Relaxed surfaces of OsMn3Fe3N7 (R3)

Miller indices refer to the conventional cell with roughly a = 8.0 Å, c = 7.5 Å. A slab's termination, or an adsorbate's site, needn't be the most stable one. Unless it was free, the lattice is the bulk crystal's, which may come from another functional.

A (14-50) slab (18 Fe, 18 Mn, 42 N and 6 Os atoms, net moment 6.5 μB), relaxed in r2SCAN with the first 28 atoms held:
84
Lattice="7.7732 0 0 -2.5911 12.7472 0 0 0 22.4075" pbc="T T F"
Mn 0.052 2.714 10.344
N 0.639 11.81 10.346
N 0.678 0.868 10.367
N 5.86 2.792 10.398
N 3.216 4.553 10.412
Os 5.075 4.553 10.412
Fe 2.574 6.442 10.382
Fe -0.017 8.135 10.369
N 5.821 8.265 10.423
Mn 5.234 10.084 10.432
Mn 2.643 0.86 10.462
N 0.639 6.329 10.469
N 3.269 9.998 10.472
Fe 2.574 11.829 10.486
N 0.639 3.616 11.923
N 5.86 5.421 11.944
Mn 5.234 7.267 11.921
Fe 5.165 12.687 11.946
N 5.821 0.071 12
N 3.269 1.803 12.049
Mn 5.234 1.889 12.009
Mn 0.052 5.413 12.039
N 3.269 7.345 11.975
N 0.625 9.105 11.99
Os 2.484 9.105 11.99
N -1.952 10.882 12.046
Fe -0.017 10.994 11.96
Fe 2.574 3.634 12.063
N 5.912 8.205 7.052
N 5.73 2.916 7.23
N 0.723 6.458 7.216
N 0.714 1.067 7.281
N 3.285 4.612 7.269
N 0.657 11.913 7.308
Mn 2.648 0.899 7.373
Mn 2.603 6.308 7.397
N 3.362 9.984 7.417
Fe -0.224 2.676 7.556
Mn 5.018 4.443 7.629
Os -0.181 7.999 7.64
Fe 2.409 11.562 7.565
Fe 5.176 9.822 7.664
Os 7.7 0.224 8.719
Fe 5.206 1.877 8.77
Fe 2.564 3.624 8.753
N 0.653 3.773 8.84
Mn 0.039 5.564 8.814
N 3.261 7.369 8.825
Fe 5.21 7.411 8.819
Mn 2.686 9.145 8.848
N 0.76 9.169 8.824
Mn 0.017 10.948 8.764
N -1.922 11.153 8.837
N 3.256 12.745 8.804
N 3.263 1.818 8.885
N 5.839 5.514 8.924
N 5.867 8.247 13.513
N 3.427 9.999 13.466
Mn 2.675 11.784 13.472
N 0.712 11.988 13.504
N 0.636 0.989 13.561
N 5.801 2.728 13.606
Fe -0.026 2.878 13.6
Fe 5.211 4.577 13.62
N 3.247 4.7 13.565
N 0.723 6.417 13.583
Mn 2.637 6.479 13.587
Mn 5.32 10.012 13.598
Os 2.497 1.002 13.705
Fe 0.033 8.282 13.688
Os -0.193 5.195 14.742
Fe 5.02 7.123 14.781
Fe 2.47 9 14.797
Fe 5.08 12.497 14.801
Mn -0.036 10.969 14.919
Mn 2.532 3.71 15.031
N 3.206 7.313 15.042
N -1.836 10.867 15.047
N 3.305 12.691 14.995
Mn 5.208 1.668 15.051
N 3.256 1.899 15.106
N 0.678 9.385 15.121
N 0.654 3.663 15.284
N 5.914 5.55 15.301

A (14-50) slab with N added as an adsorbate (18 Fe, 18 Mn, 43 N and 6 Os atoms, net moment 8.1 μB), relaxed in r2SCAN with the first 42 atoms held:
85
Lattice="7.7732 0 0 -2.5911 12.7472 0 0 0 22.4075" pbc="T T F"
N 5.912 8.205 5.802
N 0.714 1.067 6.031
N 5.73 2.916 5.98
N 3.285 4.612 6.019
N 0.723 6.458 5.966
Mn 2.648 0.899 6.123
Mn 2.603 6.308 6.147
N 0.657 11.913 6.058
N 3.362 9.984 6.167
Fe -0.224 2.676 6.306
Fe 2.409 11.562 6.315
Mn 5.018 4.443 6.379
Os -0.181 7.999 6.39
Fe 5.176 9.822 6.414
Os 7.7 0.224 7.469
Fe 5.206 1.877 7.52
Fe 2.564 3.624 7.503
Mn 0.017 10.948 7.514
N 3.263 1.818 7.635
N 0.653 3.773 7.59
Mn 0.039 5.564 7.564
N 3.261 7.369 7.575
Fe 5.21 7.411 7.569
Mn 2.686 9.145 7.598
N 0.76 9.169 7.574
N -1.922 11.153 7.587
N 3.256 12.745 7.554
N 5.839 5.514 7.674
N 0.678 0.868 9.117
Mn 0.052 2.714 9.094
N 5.86 2.792 9.148
Fe 2.574 6.442 9.132
Fe -0.017 8.135 9.119
N 0.639 11.81 9.096
Mn 2.643 0.86 9.212
N 3.216 4.553 9.162
Os 5.075 4.553 9.162
N 0.639 6.329 9.219
N 5.821 8.265 9.173
N 3.269 9.998 9.222
Mn 5.234 10.084 9.182
Fe 2.574 11.829 9.236
Fe 7.767 0.003 10.737
N 5.835 0.119 10.704
N 0.686 3.612 10.651
N 5.864 5.461 10.652
Mn 5.269 7.319 10.729
N 0.671 9.144 10.682
Fe 0.015 10.996 10.693
Mn 5.151 1.903 10.759
Fe 2.632 3.617 10.816
Mn 0.078 5.43 10.79
N 3.258 7.276 10.75
Os 2.519 9.02 10.755
N -1.917 10.941 10.766
N 3.195 1.767 10.884
N 3.364 10.073 12.176
Mn 2.709 11.91 12.221
Fe -0.049 2.917 12.324
Fe 5.224 4.608 12.343
N 3.262 4.683 12.343
N 0.752 6.45 12.316
N 5.881 8.324 12.28
Mn 5.289 10.098 12.329
N 0.746 11.96 12.26
N 0.642 1.03 12.352
N 5.764 2.727 12.369
Mn 2.662 6.46 12.402
Fe 0.046 8.304 12.377
Os 2.492 0.934 12.541
Os -0.17 5.222 13.466
Fe 5.037 7.189 13.541
Fe 2.471 9.017 13.516
Fe 5.074 12.557 13.615
N 5.881 0.113 13.72
Mn -0.069 10.994 13.68
N 3.227 7.352 13.83
N 0.667 9.404 13.798
N -1.878 10.915 13.814
Mn 5.203 1.793 13.896
N 3.287 1.857 13.888
Mn 2.598 3.7 13.852
N 0.701 3.708 13.99
N 5.941 5.617 14.003
N 5.701 2.508 15.147

A (14-50) slab with N added as an adsorbate (18 Fe, 18 Mn, 43 N and 6 Os atoms, net moment 8.3 μB), relaxed in r2SCAN with the first 42 atoms held:
85
Lattice="7.7732 0 0 -2.5911 12.7472 0 0 0 22.4075" pbc="T T F"
N 5.912 8.205 5.802
N 0.714 1.067 6.031
N 5.73 2.916 5.98
N 3.285 4.612 6.019
N 0.723 6.458 5.966
Mn 2.648 0.899 6.123
Mn 2.603 6.308 6.147
N 0.657 11.913 6.058
N 3.362 9.984 6.167
Fe -0.224 2.676 6.306
Fe 2.409 11.562 6.315
Mn 5.018 4.443 6.379
Os -0.181 7.999 6.39
Fe 5.176 9.822 6.414
Os 7.7 0.224 7.469
Fe 5.206 1.877 7.52
Fe 2.564 3.624 7.503
Mn 0.017 10.948 7.514
N 3.263 1.818 7.635
N 0.653 3.773 7.59
Mn 0.039 5.564 7.564
N 3.261 7.369 7.575
Fe 5.21 7.411 7.569
Mn 2.686 9.145 7.598
N 0.76 9.169 7.574
N -1.922 11.153 7.587
N 3.256 12.745 7.554
N 5.839 5.514 7.674
N 0.678 0.868 9.117
Mn 0.052 2.714 9.094
N 5.86 2.792 9.148
Fe 2.574 6.442 9.132
Fe -0.017 8.135 9.119
N 0.639 11.81 9.096
Mn 2.643 0.86 9.212
N 3.216 4.553 9.162
Os 5.075 4.553 9.162
N 0.639 6.329 9.219
N 5.821 8.265 9.173
N 3.269 9.998 9.222
Mn 5.234 10.084 9.182
Fe 2.574 11.829 9.236
N 0.704 3.614 10.633
N 5.815 0.125 10.711
Mn 5.144 1.914 10.746
N 5.875 5.452 10.665
Mn 5.274 7.301 10.726
Os 2.527 8.984 10.727
N 0.681 9.14 10.681
Fe 0.026 10.997 10.701
Fe 5.153 12.736 10.72
Fe 2.639 3.602 10.809
Mn 0.089 5.425 10.787
N 3.258 7.233 10.78
N -1.907 10.933 10.766
N 3.19 1.749 10.888
N 3.38 10.038 12.151
Mn 2.743 11.878 12.236
N 0.637 1.04 12.291
N 5.775 2.763 12.327
Fe -0.054 2.908 12.274
Fe 5.206 4.62 12.348
N 0.78 6.442 12.314
N 5.895 8.287 12.282
Mn 5.3 10.061 12.313
N 0.766 11.956 12.266
N 3.218 4.604 12.418
Mn 2.698 6.415 12.439
Fe 0.062 8.302 12.381
Os 2.485 0.917 12.56
Os -0.086 5.209 13.48
Fe 5.073 7.133 13.545
Fe 2.491 9.013 13.512
Fe 5.14 12.551 13.553
N 5.959 0.043 13.747
Mn -0.069 10.988 13.664
Mn 5.207 1.756 13.839
N 3.272 7.366 13.813
N 0.687 9.407 13.794
N -1.872 10.872 13.788
N 3.208 1.904 13.88
N 0.75 3.634 13.93
Mn 2.611 3.724 13.98
N 6.026 5.583 14.004
N 3.209 4.339 15.237

A (14-50) slab with N added as an adsorbate (18 Fe, 18 Mn, 43 N and 6 Os atoms, net moment 8.9 μB), relaxed in r2SCAN with the first 42 atoms held:
85
Lattice="7.7732 0 0 -2.5911 12.7472 0 0 0 22.4075" pbc="T T F"
N 0.654 3.663 5.873
N 5.914 5.55 5.857
N 0.678 9.385 6.036
Mn 5.208 1.668 6.106
N 3.256 1.899 6.052
Mn 2.532 3.71 6.127
N 3.206 7.313 6.115
N -1.836 10.867 6.11
Mn -0.036 10.969 6.238
N 3.305 12.691 6.163
Os -0.193 5.195 6.415
Fe 5.02 7.123 6.376
Fe 2.47 9 6.36
Fe 5.08 12.497 6.356
Os 2.497 1.002 7.452
Fe 5.211 4.577 7.537
Fe 0.033 8.282 7.469
N 0.636 0.989 7.596
N 5.801 2.728 7.551
Fe -0.026 2.878 7.557
N 3.247 4.7 7.593
N 0.723 6.417 7.574
Mn 2.637 6.479 7.57
N 5.867 8.247 7.644
Mn 5.32 10.012 7.559
N 3.427 9.999 7.691
Mn 2.675 11.784 7.685
N 0.712 11.988 7.653
N 3.269 1.803 9.109
Mn 5.234 1.889 9.149
Fe 2.574 3.634 9.094
Mn 0.052 5.413 9.119
N -1.952 10.882 9.112
N 5.821 0.071 9.157
N 0.639 3.616 9.234
N 5.86 5.421 9.213
N 3.269 7.345 9.182
Mn 5.234 7.267 9.236
N 0.625 9.105 9.168
Os 2.484 9.105 9.168
Fe -0.017 10.994 9.198
Fe 5.165 12.687 9.212
N 3.245 4.559 10.724
N 0.664 6.298 10.678
N 5.841 8.297 10.672
N 3.28 10.04 10.677
Fe 2.558 11.867 10.696
N 0.712 0.88 10.768
Mn 2.681 0.924 10.756
Mn 0.127 2.745 10.847
N 5.87 2.791 10.773
Os 5.098 4.506 10.769
Fe 2.589 6.446 10.768
Fe 0.004 8.126 10.812
Mn 5.244 10.107 10.761
N 0.622 11.848 10.791
N 5.858 5.567 12.189
N 3.287 7.407 12.304
Fe 5.237 7.474 12.301
N 0.774 9.205 12.313
Mn 2.702 9.181 12.292
N -1.919 11.185 12.339
N 5.848 0.036 12.391
Os 7.708 0.262 12.412
N 3.294 1.823 12.374
Fe 5.257 1.936 12.434
Fe 2.636 3.652 12.428
N 0.727 3.801 12.363
Mn 0.072 5.583 12.359
Mn 0.009 10.987 12.354
Mn 5.064 4.493 13.482
Os -0.164 8.034 13.499
Fe 5.178 9.844 13.497
Fe -0.139 2.678 13.629
Fe 2.408 11.586 13.632
N 3.36 10.009 13.738
N 0.777 1.051 13.847
Mn 2.641 6.389 13.767
N 0.635 11.969 13.786
Mn 2.675 0.932 13.891
N 5.841 3.015 13.919
N 3.349 4.711 13.865
N 0.756 6.509 13.941
N 5.932 8.235 14.099
N 3.196 1.628 15.144

A (14-50) slab (18 Fe, 18 Mn, 42 N and 6 Os atoms, net moment 5.3 μB), relaxed in r2SCAN with the first 42 atoms held:
84
Lattice="7.7732 0 0 -2.5911 12.7472 0 0 0 22.4075" pbc="T T F"
N 5.912 8.205 5.802
N 0.714 1.067 6.031
N 5.73 2.916 5.98
N 3.285 4.612 6.019
N 0.723 6.458 5.966
Mn 2.648 0.899 6.123
Mn 2.603 6.308 6.147
N 0.657 11.913 6.058
N 3.362 9.984 6.167
Fe -0.224 2.676 6.306
Fe 2.409 11.562 6.315
Mn 5.018 4.443 6.379
Os -0.181 7.999 6.39
Fe 5.176 9.822 6.414
Os 7.7 0.224 7.469
Fe 5.206 1.877 7.52
Fe 2.564 3.624 7.503
Mn 0.017 10.948 7.514
N 3.263 1.818 7.635
N 0.653 3.773 7.59
Mn 0.039 5.564 7.564
N 3.261 7.369 7.575
Fe 5.21 7.411 7.569
Mn 2.686 9.145 7.598
N 0.76 9.169 7.574
N -1.922 11.153 7.587
N 3.256 12.745 7.554
N 5.839 5.514 7.674
N 0.678 0.868 9.117
Mn 0.052 2.714 9.094
N 5.86 2.792 9.148
Fe 2.574 6.442 9.132
Fe -0.017 8.135 9.119
N 0.639 11.81 9.096
Mn 2.643 0.86 9.212
N 3.216 4.553 9.162
Os 5.075 4.553 9.162
N 0.639 6.329 9.219
N 5.821 8.265 9.173
N 3.269 9.998 9.222
Mn 5.234 10.084 9.182
Fe 2.574 11.829 9.236
N 0.69 3.618 10.64
N 5.826 0.121 10.708
Mn 5.12 1.895 10.727
N 5.857 5.467 10.65
Mn 5.256 7.315 10.724
Os 2.517 9.016 10.742
N 0.668 9.139 10.689
Fe 0.036 10.999 10.707
Fe 5.163 12.744 10.734
Fe 2.63 3.59 10.8
Mn 0.074 5.431 10.793
N 3.246 7.262 10.765
N -1.9 10.939 10.769
N 3.172 1.74 10.911
N 3.403 10.026 12.174
Mn 2.755 11.862 12.227
N 0.655 1.059 12.301
N 5.769 2.745 12.293
Fe -0.058 2.921 12.3
Fe 5.202 4.604 12.329
N 3.237 4.672 12.332
N 0.736 6.434 12.34
N 5.895 8.294 12.282
Mn 5.316 10.061 12.309
N 0.777 11.96 12.272
Mn 2.643 6.449 12.406
Fe 0.062 8.302 12.397
Os 2.499 0.916 12.623
Os -0.206 5.203 13.481
Fe 5.04 7.16 13.535
Fe 2.489 9.004 13.526
Fe 5.191 12.551 13.543
N 6.01 0.006 13.741
Mn -0.057 10.993 13.665
Mn 5.249 1.711 13.798
Mn 2.506 3.693 13.806
N 3.231 7.329 13.83
N 0.69 9.41 13.814
N -1.859 10.849 13.784
N 3.262 1.873 13.952
N 0.615 3.664 14.022
N 5.899 5.566 14.03

A (14-50) slab with O added as an adsorbate (18 Fe, 18 Mn, 42 N, 1 O and 6 Os atoms, net moment 7.8 μB), relaxed in r2SCAN with the first 42 atoms held:
85
Lattice="7.7732 0 0 -2.5911 12.7472 0 0 0 22.4075" pbc="T T F"
N 0.654 3.663 5.873
N 5.914 5.55 5.857
N 0.678 9.385 6.036
Mn 5.208 1.668 6.106
N 3.256 1.899 6.052
Mn 2.532 3.71 6.127
N 3.206 7.313 6.115
N -1.836 10.867 6.11
Mn -0.036 10.969 6.238
N 3.305 12.691 6.163
Os -0.193 5.195 6.415
Fe 5.02 7.123 6.376
Fe 2.47 9 6.36
Fe 5.08 12.497 6.356
Os 2.497 1.002 7.452
Fe 5.211 4.577 7.537
Fe 0.033 8.282 7.469
N 0.636 0.989 7.596
N 5.801 2.728 7.551
Fe -0.026 2.878 7.557
N 3.247 4.7 7.593
N 0.723 6.417 7.574
Mn 2.637 6.479 7.57
N 5.867 8.247 7.644
Mn 5.32 10.012 7.559
N 3.427 9.999 7.691
Mn 2.675 11.784 7.685
N 0.712 11.988 7.653
N 3.269 1.803 9.109
Mn 5.234 1.889 9.149
Fe 2.574 3.634 9.094
Mn 0.052 5.413 9.119
N -1.952 10.882 9.112
N 5.821 0.071 9.157
N 0.639 3.616 9.234
N 5.86 5.421 9.213
N 3.269 7.345 9.182
Mn 5.234 7.267 9.236
N 0.625 9.105 9.168
Os 2.484 9.105 9.168
Fe -0.017 10.994 9.198
Fe 5.165 12.687 9.212
N 0.716 0.906 10.747
N 3.252 4.568 10.717
N 0.659 6.303 10.678
N 5.845 8.301 10.666
N 3.282 10.047 10.67
Fe 2.555 11.879 10.741
Mn 2.689 0.943 10.772
N 5.898 2.803 10.76
Os 5.104 4.511 10.788
Fe 2.586 6.454 10.765
Fe 0.013 8.136 10.815
Mn 5.241 10.109 10.759
N 0.622 11.861 10.775
Mn 0.147 2.771 10.855
N 5.866 5.576 12.199
N 3.292 7.388 12.308
Fe 5.239 7.492 12.295
N 0.781 9.215 12.316
Mn 2.703 9.156 12.257
Mn -0.026 10.989 12.328
N -1.953 11.2 12.341
N 5.889 0.105 12.384
Os -0.023 0.299 12.406
N 3.311 1.817 12.436
Fe 5.298 1.989 12.418
Fe 2.67 3.674 12.413
N 0.763 3.822 12.367
Mn 0.079 5.597 12.363
Mn 5.082 4.495 13.49
Os -0.166 8.045 13.496
Fe 5.147 9.858 13.494
Fe 2.388 11.614 13.502
Fe -0.092 2.7 13.636
N 3.33 10.029 13.69
N 0.848 1.073 13.847
Mn 2.641 6.385 13.78
N 0.621 12.011 13.774
Mn 2.712 0.949 13.916
N 5.889 3.028 13.923
N 3.366 4.707 13.869
N 0.754 6.522 13.949
N 5.93 8.263 14.093
O 3.251 1.623 15.232

A (14-50) slab with O added as an adsorbate (18 Fe, 18 Mn, 42 N, 1 O and 6 Os atoms, net moment 8.4 μB), relaxed in r2SCAN with the first 42 atoms held:
85
Lattice="7.7732 0 0 -2.5911 12.7472 0 0 0 22.4075" pbc="T T F"
N 5.912 8.205 5.802
N 0.714 1.067 6.031
N 5.73 2.916 5.98
N 3.285 4.612 6.019
N 0.723 6.458 5.966
Mn 2.648 0.899 6.123
Mn 2.603 6.308 6.147
N 0.657 11.913 6.058
N 3.362 9.984 6.167
Fe -0.224 2.676 6.306
Fe 2.409 11.562 6.315
Mn 5.018 4.443 6.379
Os -0.181 7.999 6.39
Fe 5.176 9.822 6.414
Os 7.7 0.224 7.469
Fe 5.206 1.877 7.52
Fe 2.564 3.624 7.503
Mn 0.017 10.948 7.514
N 3.263 1.818 7.635
N 0.653 3.773 7.59
Mn 0.039 5.564 7.564
N 3.261 7.369 7.575
Fe 5.21 7.411 7.569
Mn 2.686 9.145 7.598
N 0.76 9.169 7.574
N -1.922 11.153 7.587
N 3.256 12.745 7.554
N 5.839 5.514 7.674
N 0.678 0.868 9.117
Mn 0.052 2.714 9.094
N 5.86 2.792 9.148
Fe 2.574 6.442 9.132
Fe -0.017 8.135 9.119
N 0.639 11.81 9.096
Mn 2.643 0.86 9.212
N 3.216 4.553 9.162
Os 5.075 4.553 9.162
N 0.639 6.329 9.219
N 5.821 8.265 9.173
N 3.269 9.998 9.222
Mn 5.234 10.084 9.182
Fe 2.574 11.829 9.236
N 0.679 3.621 10.649
N 5.83 0.103 10.709
N 5.866 5.473 10.652
Mn 5.241 7.322 10.73
N 0.644 9.134 10.692
Fe 0.017 10.997 10.698
N 3.22 1.814 10.847
Mn 5.186 1.903 10.767
Fe 2.623 3.657 10.815
Mn 0.076 5.437 10.793
N 3.243 7.299 10.757
Os 2.497 9.069 10.759
N -1.922 10.933 10.769
Fe 5.168 12.743 10.772
N 3.4 10.054 12.209
Mn 2.652 11.865 12.209
Fe -0.028 2.927 12.327
Fe 5.23 4.62 12.336
N 3.27 4.701 12.342
N 0.744 6.45 12.326
N 5.878 8.304 12.301
Mn 5.298 10.056 12.298
N 0.692 11.954 12.282
N 0.678 1.057 12.36
N 5.778 2.715 12.42
Mn 2.656 6.479 12.389
Fe 0.046 8.306 12.405
Os 2.529 0.978 12.469
Os -0.162 5.216 13.475
Fe 2.462 9.023 13.532
Fe 5.029 12.557 13.534
Fe 5.028 7.159 13.552
N 5.83 0.129 13.709
N -1.895 10.903 13.749
Mn -0.082 10.95 13.691
N 3.377 1.872 13.841
Mn 2.618 3.693 13.837
N 3.218 7.35 13.825
Mn 5.234 1.789 13.894
N 0.661 9.378 13.861
N 0.726 3.709 13.988
N 5.942 5.591 14.01
O 5.747 2.472 15.22

A (14-50) slab with O added as an adsorbate (18 Fe, 18 Mn, 42 N, 1 O and 6 Os atoms, net moment 7.6 μB), relaxed in r2SCAN with the first 42 atoms held:
85
Lattice="7.7732 0 0 -2.5911 12.7472 0 0 0 22.4075" pbc="T T F"
N 5.912 8.205 5.802
N 0.714 1.067 6.031
N 5.73 2.916 5.98
N 3.285 4.612 6.019
N 0.723 6.458 5.966
Mn 2.648 0.899 6.123
Mn 2.603 6.308 6.147
N 0.657 11.913 6.058
N 3.362 9.984 6.167
Fe -0.224 2.676 6.306
Fe 2.409 11.562 6.315
Mn 5.018 4.443 6.379
Os -0.181 7.999 6.39
Fe 5.176 9.822 6.414
Os 7.7 0.224 7.469
Fe 5.206 1.877 7.52
Fe 2.564 3.624 7.503
Mn 0.017 10.948 7.514
N 3.263 1.818 7.635
N 0.653 3.773 7.59
Mn 0.039 5.564 7.564
N 3.261 7.369 7.575
Fe 5.21 7.411 7.569
Mn 2.686 9.145 7.598
N 0.76 9.169 7.574
N -1.922 11.153 7.587
N 3.256 12.745 7.554
N 5.839 5.514 7.674
N 0.678 0.868 9.117
Mn 0.052 2.714 9.094
N 5.86 2.792 9.148
Fe 2.574 6.442 9.132
Fe -0.017 8.135 9.119
N 0.639 11.81 9.096
Mn 2.643 0.86 9.212
N 3.216 4.553 9.162
Os 5.075 4.553 9.162
N 0.639 6.329 9.219
N 5.821 8.265 9.173
N 3.269 9.998 9.222
Mn 5.234 10.084 9.182
Fe 2.574 11.829 9.236
N 0.713 3.614 10.634
N 5.817 0.118 10.715
N 5.898 5.453 10.661
Mn 5.293 7.302 10.732
Os 2.532 8.979 10.732
N 0.687 9.145 10.68
Fe 0.018 11 10.7
Fe 5.156 12.737 10.728
Mn 5.186 1.92 10.756
Fe 2.647 3.619 10.828
Mn 0.096 5.419 10.775
N 3.277 7.239 10.761
N -1.915 10.933 10.765
N 3.23 1.766 10.856
N 3.376 10.049 12.15
Mn 2.707 11.878 12.239
N 0.625 1.022 12.329
N 5.812 2.768 12.344
Fe -0.013 2.91 12.29
Fe 5.244 4.623 12.342
N 0.765 6.468 12.307
N 5.888 8.291 12.298
Mn 5.298 10.07 12.318
N 0.728 11.989 12.258
Mn 2.691 6.422 12.446
Fe 0.053 8.328 12.382
Os 2.483 0.979 12.498
N 3.234 4.588 12.465
Os -0.075 5.232 13.459
Fe 2.497 9.012 13.509
Fe 5.079 7.11 13.551
Fe 5.079 12.544 13.579
Mn -0.058 11.003 13.668
N 5.903 0.039 13.766
Mn 5.202 1.769 13.841
N 3.279 7.372 13.823
N 0.694 9.421 13.793
N -1.859 10.902 13.786
N 3.218 1.95 13.856
N 0.845 3.674 13.907
Mn 2.645 3.722 13.976
N 6.046 5.569 14.024
O 3.293 4.302 15.296

A (14-50) slab (18 Fe, 18 Mn, 42 N and 6 Os atoms, net moment 5.7 μB), relaxed in r2SCAN with the first 42 atoms held:
84
Lattice="7.7732 0 0 -2.5911 12.7472 0 0 0 22.4075" pbc="T T F"
N 0.654 3.663 5.873
N 5.914 5.55 5.857
N 0.678 9.385 6.036
Mn 5.208 1.668 6.106
N 3.256 1.899 6.052
Mn 2.532 3.71 6.127
N 3.206 7.313 6.115
N -1.836 10.867 6.11
Mn -0.036 10.969 6.238
N 3.305 12.691 6.163
Os -0.193 5.195 6.415
Fe 5.02 7.123 6.376
Fe 2.47 9 6.36
Fe 5.08 12.497 6.356
Os 2.497 1.002 7.452
Fe 5.211 4.577 7.537
Fe 0.033 8.282 7.469
N 0.636 0.989 7.596
N 5.801 2.728 7.551
Fe -0.026 2.878 7.557
N 3.247 4.7 7.593
N 0.723 6.417 7.574
Mn 2.637 6.479 7.57
N 5.867 8.247 7.644
Mn 5.32 10.012 7.559
N 3.427 9.999 7.691
Mn 2.675 11.784 7.685
N 0.712 11.988 7.653
N 3.269 1.803 9.109
Mn 5.234 1.889 9.149
Fe 2.574 3.634 9.094
Mn 0.052 5.413 9.119
N -1.952 10.882 9.112
N 5.821 0.071 9.157
N 0.639 3.616 9.234
N 5.86 5.421 9.213
N 3.269 7.345 9.182
Mn 5.234 7.267 9.236
N 0.625 9.105 9.168
Os 2.484 9.105 9.168
Fe -0.017 10.994 9.198
Fe 5.165 12.687 9.212
Mn 2.675 0.908 10.719
N 3.242 4.571 10.718
N 0.654 6.299 10.682
N 5.841 8.289 10.673
N 3.29 10.031 10.676
Fe 2.544 11.85 10.691
N 0.716 0.868 10.772
Mn 0.124 2.728 10.84
N 5.87 2.797 10.767
Os 5.093 4.504 10.762
Fe 2.579 6.456 10.767
Fe 0.005 8.132 10.819
Mn 5.254 10.106 10.767
N 0.609 11.841 10.807
N 5.842 5.549 12.2
N 5.858 0.047 12.35
N 3.296 1.848 12.296
N 0.696 3.807 12.348
N 3.288 7.384 12.313
Fe 5.239 7.465 12.304
N 0.788 9.195 12.329
Mn 2.713 9.158 12.279
N -1.925 11.202 12.343
Os 7.712 0.284 12.436
Fe 5.238 1.921 12.416
Fe 2.603 3.66 12.405
Mn 0.049 5.585 12.356
Mn 0.006 10.962 12.387
Mn 5.036 4.469 13.494
Os -0.178 8.026 13.497
Fe 5.184 9.851 13.49
Fe -0.185 2.705 13.621
Fe 2.422 11.584 13.55
N 3.371 10.004 13.715
Mn 2.675 0.911 13.796
Mn 2.62 6.346 13.759
N 0.672 11.92 13.838
N 0.74 1.094 13.886
N 5.777 2.968 13.942
N 3.317 4.647 13.886
N 0.736 6.496 13.943
N 5.916 8.237 14.097
